Relaxed structures: Im-3m V(110) on Pnnm PtGe2(110)

4 cells of V(110) on 1 of PtGe2(110), with [001] along [001]; the film is strained by +0.6% and −1.4% in the plane and +0.4% along its normal. The learned potential PET-MAD placed the film on the substrate, for up to three pairs of terminations. DFT then relaxed up to 6 Å on each side of the interface, with the rest of the substrate held and the rest of the film rigid, and the same atoms of each slab alone.

The interface (12 Ge, 6 Pt and 24 V atoms), relaxed in r2SCAN+rVV10:
42
Lattice="2.9385 0 0 0 8.4735 0 0 0 38.4" pbc="T T F"
Ge 0.002 5.331 7.621
Ge 1.47 1.192 8.361
Pt 1.471 3.556 9.042
Pt 2.938 7.73 9.042
Ge 1.468 5.91 9.993
Ge 0 2.859 10.964
Ge 0.001 0.401 11.288
Ge 1.47 5.796 12.46
Pt 0 3.914 13.246
Pt 1.469 8.151 13.246
Ge 1.486 2.025 13.995
Ge 0.026 7.473 15.245
Ge 2.93 4.987 15.51
Ge 1.524 1.859 16.446
Pt 1.48 4.24 17.403
Pt 0.081 0.117 17.583
Ge 1.588 6.572 18.285
Ge 2.714 2.576 18.802
V 1.726 0.598 20.14
V 2.1 4.977 20.259
V 0.264 7.08 20.355
V 0.987 2.88 20.845
V 0.403 0.774 22.393
V 0.534 5.116 22.507
V 1.859 7.172 22.46
V 2.141 2.984 22.778
V 1.934 0.786 24.605
V 1.954 5.138 24.638
V 0.452 7.204 24.583
V 0.52 2.962 24.715
V 0.486 0.844 26.706
V 1.956 2.962 26.706
V 0.486 5.08 26.706
V 1.956 7.199 26.706
V 1.951 0.841 28.845
V 0.482 2.959 28.845
V 1.951 5.077 28.845
V 0.482 7.196 28.845
V 0.476 0.838 30.824
V 1.945 2.956 30.824
V 0.476 5.074 30.824
V 1.945 7.193 30.824

The slab of Pnnm PtGe2(110) alone (12 Ge and 6 Pt atoms), relaxed in r2SCAN+rVV10:
18
Lattice="2.9385 0 0 0 8.4735 0 0 0 25.6" pbc="T T F"
Ge 0.002 5.331 7.171
Ge 1.47 1.192 7.912
Pt 1.471 3.556 8.592
Pt 2.938 7.73 8.592
Ge 1.468 5.91 9.543
Ge 0 2.859 10.514
Ge 0.001 0.401 10.839
Ge 1.47 5.796 12.01
Pt 0 3.914 12.796
Pt 1.469 8.151 12.796
Ge 1.469 2.025 13.581
Ge 0 7.45 14.747
Ge 0 4.988 15.074
Ge 1.469 1.934 16.035
Pt 0 0.138 17.008
Pt 1.469 4.271 17.006
Ge 1.469 6.648 17.701
Ge 0 2.509 18.359

The strained slab of Im-3m V(110) alone (24 V atoms), relaxed in r2SCAN+rVV10:
24
Lattice="2.9385 0 0 0 8.4735 0 0 0 24" pbc="T T F"
V 2.11 0.807 6.866
V 0.64 2.925 6.866
V 2.11 5.043 6.866
V 0.64 7.162 6.866
V 0.642 0.807 8.87
V 2.111 2.925 8.87
V 0.642 5.044 8.87
V 2.111 7.162 8.87
V 2.112 0.807 10.941
V 0.643 2.925 10.941
V 2.112 5.044 10.941
V 0.643 7.162 10.941
V 0.642 0.808 13.046
V 2.112 2.926 13.046
V 0.642 5.044 13.046
V 2.112 7.163 13.046
V 2.107 0.804 15.185
V 0.637 2.923 15.185
V 2.107 5.041 15.185
V 0.637 7.16 15.185
V 0.632 0.801 17.163
V 2.101 2.92 17.163
V 0.632 5.038 17.163
V 2.101 7.157 17.163
